Relaxed structures: amorphous Ca70Zr22Mg8

A learned potential made each cell by melting and quenching, and DFT then relaxed it at 0 K.

A cell of the glass, with its volume free (70 Ca, 8 Mg and 22 Zr atoms), relaxed in r2SCAN:
100
Lattice="15.4437 0 0 0 15.4437 0 0 0 15.4437" pbc="T T T"
Ca 12.226 8.353 0.223
Zr 0.257 2.066 0.331
Ca 0.443 6.766 0.282
Ca 2.828 9.604 0.297
Zr 2.819 3.754 0.79
Ca 6.158 8.961 0.92
Ca 9.455 10.879 0.854
Ca 10.742 14.316 0.958
Zr 5.003 1.861 1.207
Ca 10.014 4.157 1.206
Ca 6.251 4.946 1.315
Zr 2.664 14.364 1.257
Mg 13.471 12.243 1.361
Zr 7.383 13.219 1.645
Zr 4.687 12.244 1.791
Mg 1.104 11.892 1.873
Ca 12.859 1.972 2.238
Mg 15.187 14.786 2.46
Zr 2.211 1.432 2.59
Ca 3.201 6.859 2.563
Ca 9.236 7.607 2.651
Ca 8.272 0.699 3.019
Zr 4.917 15.213 2.99
Ca 0.348 4.244 3.196
Ca 12.64 6.045 3.236
Ca 15.346 8.972 3.257
Ca 11.919 10.445 3.494
Zr 7.136 10.739 3.576
Zr 9.229 12.83 3.818
Ca 4.15 3.595 4.122
Ca 12.235 14.435 4.307
Ca 6.121 7.296 4.399
Ca 3.597 10.261 4.41
Ca 7.703 3.842 4.481
Mg 14.854 12.306 4.464
Zr 6.286 13.259 4.484
Ca 2.459 13.924 4.715
Ca 15.01 1.105 5.219
Ca 11.229 3.183 5.344
Mg 9.493 9.732 5.383
Ca 1.922 6.665 6.021
Ca 5.741 0.767 6.324
Ca 9.35 6.56 6.331
Ca 12.811 8.127 6.305
Ca 9.481 0.008 6.503
Ca 2.439 2.248 6.903
Ca 14.397 4.398 6.935
Ca 12.226 11.973 6.872
Ca 0.674 10.334 6.966
Ca 8.275 12.257 7.013
Ca 6.646 9.157 7.22
Ca 5.287 5.233 7.539
Ca 4.393 12.166 7.596
Ca 0.125 13.828 7.818
Ca 12.728 1.047 8.19
Ca 8.313 3.186 8.19
Ca 10.414 9.335 9.026
Ca 11.376 5.317 9.135
Ca 14.909 7.472 9.131
Ca 3.456 8.489 9.058
Ca 3.395 15.067 9.426
Mg 0.468 1.506 9.524
Ca 1.869 4.725 9.46
Zr 4.816 2.551 9.657
Ca 7.117 15.113 9.672
Ca 10.577 13.202 9.996
Ca 7.778 6.874 10.103
Ca 13.847 10.886 10.247
Ca 6.892 11.263 10.423
Ca 10.391 1.444 10.971
Ca 2.109 11.543 11.033
Ca 14.13 4.035 11.205
Ca 14.041 14.592 11.201
Ca 4.481 5.596 11.471
Zr 2.8 2.361 11.622
Ca 7.35 3.411 11.627
Ca 12.756 7.788 12.13
Zr 5.242 0.787 12.232
Ca 1.314 7.643 12.286
Zr 4.967 13.382 12.261
Mg 2.074 14.679 12.265
Ca 4.818 9.373 12.706
Ca 10.483 4.862 12.831
Ca 9.12 9.651 12.84
Zr 0.136 1.667 12.916
Ca 8.369 13.868 13.166
Ca 11.931 12.136 13.507
Zr 1.63 4.061 13.641
Zr 4.798 3.276 13.944
Ca 7.39 6.545 13.934
Ca 12.284 1.228 14.028
Ca 15.161 10.538 14.167
Zr 3.196 12.617 14.416
Zr 2.825 1.091 14.502
Zr 6.214 11.793 14.549
Ca 8.022 1.713 14.741
Mg 3.839 6.416 14.662
Ca 15.238 14.239 14.708
Ca 13.568 4.521 14.862
Zr 5.39 14.639 15.081

A cell of the glass, with its volume free (70 Ca, 8 Mg and 22 Zr atoms), relaxed in r2SCAN:
100
Lattice="15.5061 0 0 0 15.5061 0 0 0 15.5061" pbc="T T T"
Ca 9.846 0.405 0.096
Ca 6.397 8.896 0.285
Ca 13.295 2.101 0.444
Ca 10.189 11.997 0.891
Ca 0.959 4.094 1.106
Ca 0.366 7.827 1.129
Ca 10.308 4.244 1.362
Ca 6.414 15.339 1.401
Mg 0.739 0.628 1.976
Ca 7.053 5.691 2.118
Ca 4.362 3.022 2.352
Ca 3.375 10.508 2.393
Ca 9.755 8.328 2.618
Ca 12.901 14.261 2.628
Ca 3.339 14.59 2.815
Ca 3.606 6.881 2.909
Ca 13.042 10.1 3.032
Ca 6.727 11.56 3.03
Ca 0.546 12.393 3.043
Mg 7.671 2.428 3.202
Ca 13.139 5.982 3.173
Ca 10.836 1.822 3.796
Ca 14.398 2.303 3.937
Ca 8.38 14.493 4.417
Zr 2.403 1.621 4.59
Ca 0.579 8.919 4.986
Ca 1.109 4.856 5.105
Ca 9.487 5.288 5.1
Zr 0.535 14.906 5.085
Zr 5.335 0.953 5.16
Ca 6.661 8.228 5.211
Ca 5.608 4.334 5.284
Ca 9.956 11.003 5.275
Zr 4.488 13.17 5.31
Zr 3.903 10.32 5.885
Zr 1.636 12.392 6.335
Ca 12.657 0.064 6.435
Ca 13.744 11.847 6.381
Ca 11.957 7.979 6.458
Zr 6.641 11.37 6.581
Ca 8.53 1.976 6.766
Zr 0.566 1.755 6.95
Ca 3.309 7.002 6.898
Ca 12.991 4.054 6.973
Zr 3.058 15.256 6.969
Zr 3.331 2.795 7.141
Mg 6.39 14.441 7.285
Ca 9.797 13.653 7.872
Zr 15.457 14.454 7.931
Zr 2.033 9.972 8.017
Mg 5.767 1.89 8.324
Zr 4.365 12.178 8.303
Ca 6.149 5.382 8.557
Ca 8.509 8.747 8.616
Zr 5.116 9.441 8.569
Ca 14.946 7.893 8.841
Ca 9.974 5.192 9.002
Ca 1.096 4.471 9.094
Ca 10.901 1.484 9.534
Mg 14.26 1.492 9.491
Ca 11.757 10.695 9.459
Zr 15.347 11.593 9.547
Zr 2.142 13.431 9.476
Zr 1.94 1.168 9.575
Mg 12.733 13.98 9.627
Mg 7.664 15.451 9.73
Ca 7.284 12.095 9.945
Zr 4.524 15.188 9.875
Ca 3.447 7.105 10.601
Zr 2.544 10.381 10.622
Ca 13.392 4.445 10.867
Ca 7.706 2.834 10.965
Mg 15.256 14.596 11.095
Ca 4.085 3.153 11.393
Ca 11.549 7.488 11.486
Zr 4.286 12.712 11.565
Ca 7.31 6.404 11.865
Ca 9.67 14.117 12.043
Ca 5.737 9.63 12.051
Zr 2.567 15.02 12.149
Ca 14.954 9.242 12.183
Zr 1.319 12.26 12.344
Ca 12.662 0.688 12.559
Ca 0.404 2.376 12.685
Ca 9.401 10.198 12.722
Ca 12.955 12.339 12.732
Ca 6.108 0.01 12.873
Ca 0.918 6.001 12.959
Ca 10.492 3.671 13.051
Ca 2.803 9.361 14.057
Ca 6.963 12.391 14.475
Ca 4.294 5.727 14.621
Ca 13.248 5.588 14.671
Ca 9.34 6.896 14.689
Ca 15.486 14.662 14.662
Ca 3.267 1.484 14.927
Ca 7.082 3.192 14.857
Ca 3.392 13.026 14.994
Ca 12.298 9.054 15.056
Ca 15.302 11.161 15.439

A cell of the glass, with its volume free (70 Ca, 8 Mg and 22 Zr atoms), relaxed in r2SCAN:
100
Lattice="15.5058 0 0 0 15.5058 0 0 0 15.5058" pbc="T T T"
Zr 12.679 13.458 0.126
Zr 0.027 12.761 0.469
Zr 12.425 8.434 0.625
Ca 2.873 14.51 0.761
Mg 11.161 1.37 0.887
Ca 6.626 9.695 0.98
Ca 1.232 2.145 1.072
Ca 5.276 5.557 1.121
Zr 14.029 15.441 1.258
Mg 2.521 8.074 1.421
Ca 14.752 6.396 1.477
Zr 14.597 10.152 1.639
Zr 11.592 11.158 1.639
Zr 9.949 8.662 1.85
Mg 8.741 12.234 2.034
Ca 7.871 0.154 2.172
Ca 8.405 3.75 2.243
Ca 13.551 3.263 2.624
Zr 11.28 14.247 2.708
Zr 11.033 6.061 2.948
Zr 13.869 12.798 3.114
Ca 4.51 1.679 3.247
Zr 8.067 7.118 3.231
Ca 1.852 11.543 3.24
Ca 5.478 12.751 3.177
Mg 0.941 14.781 3.182
Ca 2.215 5.126 3.541
Zr 12.616 8.736 3.589
Ca 4.698 8.803 3.964
Mg 13.859 0.417 4.081
Zr 8.514 9.997 4.127
Ca 0.633 8.256 4.427
Ca 10.852 1.765 4.481
Ca 5.714 5.111 4.711
Zr 11.356 11.271 4.758
Ca 1.084 1.991 5.07
Zr 8.997 5.225 5.318
Zr 10.442 7.65 5.334
Ca 8.839 13.555 5.394
Mg 14.341 10.767 5.513
Zr 12.175 14.094 5.492
Ca 13.299 5.718 5.569
Ca 7.593 1.984 5.85
Ca 3.599 14.542 5.901
Zr 7.483 7.897 6.039
Ca 15.471 13.779 6.294
Ca 6.1 11.317 6.503
Ca 2.389 10.891 6.92
Zr 9.444 10.107 6.984
Ca 3.552 7.175 7.119
Zr 12.209 8.979 7.108
Ca 13.684 1.392 7.177
Ca 4.085 2.879 7.205
Ca 10.79 3.823 7.762
Ca 0.687 4.518 7.972
Ca 15.493 8.427 8.012
Zr 9.495 7.218 8.11
Ca 6.898 5.033 8.209
Ca 12.355 12.062 8.162
Ca 6.455 15.241 8.257
Ca 10.639 15.428 8.686
Ca 1.799 0.641 9.047
Ca 6.353 8.91 9.192
Ca 12.727 6.45 9.26
Ca 8.499 12.357 9.5
Ca 4.302 12.711 9.591
Ca 0.245 12.932 9.906
Ca 8.429 2.403 10.218
Ca 13.918 2.563 10.523
Ca 10.335 9.351 10.504
Ca 3.755 5.611 10.565
Ca 4.998 1.974 10.917
Ca 2.517 9.554 10.909
Ca 13.995 9.815 10.979
Ca 0.153 6.091 11.495
Ca 7.793 6.422 11.457
Ca 10.884 4.511 11.677
Ca 11.93 12.875 11.973
Ca 7.379 14.804 12.015
Ca 1.831 2.503 12.432
Ca 6.427 10.883 12.459
Ca 3.196 14.183 12.64
Ca 11.52 1.012 12.969
Mg 0.536 11.827 13.023
Ca 12.358 7.404 13.115
Mg 5.56 4.544 13.252
Ca 15.041 15.061 13.459
Ca 4.629 7.835 13.632
Ca 8.343 2.63 14.068
Ca 14.176 3.534 14.19
Ca 9.92 10.404 14.235
Ca 0.394 8.651 14.263
Zr 13.358 10.813 14.464
Ca 2.217 5.292 14.709
Ca 4.94 1.689 14.911
Ca 9.627 14.091 14.894
Ca 8.436 6.744 14.964
Ca 3.111 11.002 15.155
Ca 6.157 13.358 15.183
Ca 11.222 4.776 15.473

A cell of the glass, with its volume free (70 Ca, 8 Mg and 22 Zr atoms), relaxed in r2SCAN:
100
Lattice="15.4697 0 0 0 15.4697 0 0 0 15.4697" pbc="T T T"
Zr 6.521 7.864 0.239
Ca 13.837 1.211 0.481
Zr 6.996 4.804 0.629
Zr 9.999 9.065 0.596
Ca 0.388 7.329 0.745
Mg 7.889 1.493 0.802
Zr 4.218 5.78 1.017
Mg 1.467 10.587 0.998
Ca 12.416 13.387 1.395
Zr 9.412 6.059 1.52
Ca 1.947 0.339 1.608
Zr 7.13 10.866 1.564
Ca 1.037 3.754 1.911
Zr 4.047 8.777 1.874
Ca 12.913 4.78 2.036
Mg 11.129 1.478 2.538
Ca 3.972 12.227 2.483
Ca 9.135 14.226 2.586
Zr 10.182 10.875 2.738
Ca 5.628 15.302 2.747
Zr 11.244 7.727 2.827
Ca 13.72 10.053 2.908
Zr 8.272 8.524 3.015
Zr 6.038 6.611 3.163
Ca 0.327 13.07 3.158
Ca 4.623 3.392 3.47
Ca 8.394 3.208 3.567
Ca 2.593 6.372 4.122
Mg 5.497 9.821 4.257
Ca 13.976 0.73 4.473
Ca 14.168 7.042 4.78
Ca 1.795 9.966 4.777
Mg 9.348 6.248 4.858
Ca 11.714 3.965 5.149
Ca 7.899 11.921 5.09
Ca 12.254 12.785 5.081
Ca 2.507 0.664 5.205
Ca 10.804 9.184 5.831
Ca 0.025 3.829 5.931
Mg 7.45 8.421 5.973
Ca 10.108 0.263 6.123
Ca 6.35 1.132 6.116
Ca 4.425 12.606 6.173
Ca 6.584 5.117 6.359
Ca 4.329 8.033 6.759
Ca 0.743 13.264 6.955
Ca 14.114 10.156 7.126
Ca 3.326 3.907 7.545
Ca 9.489 3.589 8.007
Ca 0.886 7.122 7.962
Ca 10.123 12.262 8.09
Ca 12.777 2.118 8.265
Ca 12.63 6.2 8.436
Ca 9.016 7.117 8.523
Ca 0.64 1.154 8.717
Ca 7.066 14.062 8.683
Ca 3.812 15.374 8.734
Ca 6.763 10.184 8.791
Ca 13.178 13.871 8.908
Ca 2.597 10.504 9.041
Ca 6.547 2.571 9.514
Ca 5.532 6.494 9.883
Ca 11.244 9.619 10.024
Ca 9.911 0.309 10.344
Ca 15.346 4.201 10.447
Ca 14.683 10.869 10.679
Mg 8.191 5.169 11.135
Ca 1.412 13.78 11.093
Ca 3.578 3.386 11.316
Ca 2.303 7.07 11.433
Ca 11.358 3.712 11.585
Zr 10.635 6.824 11.696
Zr 8.082 8.414 11.717
Ca 4.981 11.86 11.662
Ca 8.652 12.267 11.68
Ca 5.374 0.033 12.041
Ca 13.576 0.678 11.975
Ca 13.963 7.538 12.085
Ca 12.055 12.63 12.536
Zr 5.373 8.633 12.683
Ca 7.693 2.714 13.124
Ca 1.779 10.258 13.192
Zr 10.426 9.181 13.306
Ca 1.401 1.426 13.424
Zr 5.641 5.63 13.554
Ca 14.273 4.393 14.011
Zr 8.791 6.449 13.972
Mg 2.225 4.787 14.144
Zr 7.616 10.307 14.099
Ca 10.321 15.412 14.347
Ca 15.245 13.296 14.549
Zr 3.503 7.621 14.584
Ca 3.326 13.621 14.602
Zr 11.67 6.788 14.878
Ca 13.247 9.988 14.905
Zr 4.737 10.408 14.994
Ca 6.879 13.695 14.978
Ca 4.641 2.347 15.215
Ca 10.528 3.526 15.192
Zr 9.703 11.942 15.379

A cell of the glass, with its volume free (70 Ca, 8 Mg and 22 Zr atoms), relaxed in r2SCAN:
100
Lattice="15.4902 0 0 0 15.4902 0 0 0 15.4902" pbc="T T T"
Zr 9.405 10.454 0.124
Zr 12.367 1.839 0.229
Zr 14.697 10.237 0.418
Zr 12.011 8.986 0.46
Zr 11.947 12.098 0.832
Ca 7.606 0.203 1.025
Ca 15.37 6.994 1.128
Ca 15.283 3.088 1.222
Ca 3.831 11.654 1.183
Zr 11.347 15.029 1.19
Zr 1.387 14.912 1.272
Ca 9.248 7.152 1.473
Mg 2.757 4.611 1.568
Ca 6.303 4.701 1.65
Ca 9.632 3.119 1.652
Ca 3.998 1.493 1.934
Zr 9.317 12.975 2.133
Zr 7.256 10.811 2.245
Zr 14.722 12.872 2.158
Ca 3.818 7.75 2.272
Zr 14.006 0.244 2.594
Zr 10.308 10.292 2.975
Zr 13.253 10.281 2.956
Ca 1.271 10.242 3.108
Ca 5.768 13.823 3.177
Ca 12.3 6.941 3.383
Zr 11.96 13.02 3.773
Ca 12.681 3.128 3.948
Ca 1.299 1.763 4.317
Ca 6.963 7.95 4.265
Ca 2.065 13.736 4.405
Ca 10.098 0.304 4.483
Ca 6.697 1.719 4.484
Ca 0.636 5.383 4.464
Ca 4.382 4.693 4.741
Ca 4.842 10.874 4.909
Ca 8.98 4.844 5.219
Mg 14.671 12.019 5.278
Ca 8.456 12.223 5.46
Ca 14.983 8.598 5.705
Ca 13.924 15.197 5.818
Ca 3.178 7.986 6.135
Ca 11.851 10.34 6.224
Ca 12.287 6.208 7.063
Mg 11.336 13.885 7.114
Ca 5.083 14.35 7.063
Ca 14.671 3.027 7.269
Ca 8.923 8.437 7.349
Ca 3.377 2.436 7.387
Ca 1.844 11.138 7.352
Ca 10.88 2.36 7.71
Ca 5.883 6.297 7.837
Ca 6.986 2.683 7.856
Ca 1.216 14.959 8.168
Mg 8.74 15.204 8.162
Ca 1.672 5.581 8.345
Ca 5.866 10.363 8.568
Ca 14.031 12.162 8.656
Ca 9.723 11.909 9.085
Ca 15.001 8.405 9.303
Ca 9.316 5.327 9.643
Ca 13.063 0.191 9.834
Ca 11.314 8.782 10.346
Ca 3.111 12.666 10.324
Ca 6.71 13.612 10.287
Ca 1.024 2.541 10.422
Ca 13.383 5.128 10.4
Ca 3.219 8.389 10.524
Ca 4.171 0.674 10.825
Ca 4.682 4.388 10.829
Ca 7.783 1.781 11.091
Ca 7.001 7.742 11.359
Mg 12.194 12.658 11.354
Zr 9.938 14.72 11.444
Ca 11.077 2.655 11.813
Ca 0.365 10.923 11.845
Ca 8.405 11.018 12.28
Ca 0.374 14.616 12.252
Ca 0.981 5.756 12.531
Ca 4.863 11.05 12.891
Ca 13.79 8.277 13.147
Ca 14.252 2.524 13.172
Mg 7.207 14.655 13.22
Zr 11.446 10.719 13.509
Zr 12.21 15.074 13.502
Mg 10.045 7.966 13.553
Ca 8.44 4.849 13.702
Zr 13.817 12.363 13.961
Zr 9.717 0.895 14.143
Ca 2.284 2.265 14.129
Ca 5.911 2.284 14.148
Ca 4.313 5.854 14.196
Zr 9.854 13.289 14.264
Ca 3.931 14.404 14.272
Ca 2.142 9.06 14.448
Ca 12.169 5.278 14.926
Zr 0.952 12.546 15.057
Ca 6.487 8.625 15.178
Mg 6.901 12.487 15.311
Zr 14.382 15.003 15.331

A cell of the glass, with its volume free (70 Ca, 8 Mg and 22 Zr atoms), relaxed in r2SCAN:
100
Lattice="15.5285 0 0 0 15.5285 0 0 0 15.5285" pbc="T T T"
Zr 0.843 0.149 0.409
Ca 7.556 6.772 0.511
Mg 11.044 14.168 0.524
Ca 8.694 1.692 0.613
Ca 3.809 10.822 0.945
Ca 13.186 11.084 1.376
Zr 0.89 12.93 1.514
Zr 3.397 14.835 1.774
Ca 9.471 11.184 1.865
Zr 14.038 14.969 1.968
Ca 14.534 2.731 2.116
Ca 10.815 4.523 2.072
Ca 3.992 6.949 2.174
Mg 13.169 7.793 2.235
Ca 3.053 2.61 2.63
Zr 11.333 0.61 2.722
Zr 6.197 0.579 2.753
Zr 5.747 13.178 2.818
Zr 8.876 14.49 2.854
Ca 0.513 6.1 3.12
Ca 6.448 9.704 3.147
Ca 6.876 4.536 3.406
Ca 0.514 9.717 3.396
Zr 1.047 15.271 3.514
Zr 11.942 13.354 3.734
Ca 9.714 7.821 3.754
Zr 2.636 12.562 3.845
Zr 14.867 12.918 4.128
Zr 8.712 1.649 4.224
Zr 13.593 0.13 4.803
Mg 11.866 2.76 4.782
Zr 4.239 14.751 4.883
Ca 12.707 6.065 5.053
Ca 12.668 9.963 5.216
Zr 5.848 1.903 5.319
Zr 7.189 14.568 5.279
Ca 3.377 8.89 5.401
Ca 8.973 11.714 5.459
Zr 10.397 15.108 5.477
Ca 15.172 3.337 5.563
Ca 3.501 5.116 5.637
Ca 6.772 7.257 6.161
Ca 5.146 11.867 6.188
Ca 9.4 4.365 6.25
Ca 2.541 1.598 6.431
Mg 0.427 10.991 6.436
Mg 1.355 13.911 6.407
Ca 0.269 7.379 6.833
Ca 13.125 13.22 7.071
Zr 8.288 1.119 7.285
Mg 11.747 1.641 7.462
Zr 5.39 0.529 7.637
Ca 10.364 7.46 8.081
Zr 7.205 13.811 8.234
Ca 15.021 0.731 8.333
Ca 6.067 3.782 8.423
Ca 13.17 4.498 8.39
Ca 10.449 11.157 8.609
Ca 6.918 9.921 8.815
Ca 1.406 4.423 8.868
Ca 2.318 10.074 8.874
Ca 4.209 7.126 9.111
Ca 3.56 13.576 9.104
Ca 10.302 14.747 9.093
Mg 0.192 12.727 9.17
Ca 13.86 9.538 9.261
Zr 7.335 0.674 9.889
Ca 9.596 3.498 9.962
Ca 3.411 1.595 10.214
Ca 12.539 1.569 10.963
Ca 12.847 12.93 11.039
Ca 8.169 12.467 11.255
Ca 12.477 6.156 11.492
Ca 0.829 7.308 11.589
Ca 9.964 8.979 11.607
Ca 7.203 6.551 11.677
Ca 4.713 10.739 11.749
Ca 0.578 15.111 11.749
Ca 3.727 4.767 11.95
Ca 5.465 14.631 12.018
Ca 15.431 3.447 12.197
Ca 0.959 11.217 12.219
Ca 6.719 2.586 12.509
Ca 9.594 0.031 12.841
Ca 13.409 9.504 13.158
Ca 9.994 4.426 13.747
Ca 2.876 1.706 13.898
Ca 10.627 11.83 13.892
Ca 4.145 7.767 13.953
Ca 2.981 13.507 14.248
Ca 7.287 9.953 14.36
Ca 14.145 13.483 14.399
Ca 12.796 1.522 14.739
Ca 13.637 5.694 15.057
Ca 1.708 4.969 15.228
Mg 5.466 0.578 15.266
Ca 10.777 8.092 15.296
Ca 7.263 13.488 15.278
Ca 0.673 8.77 15.448
Ca 5.416 3.973 15.503
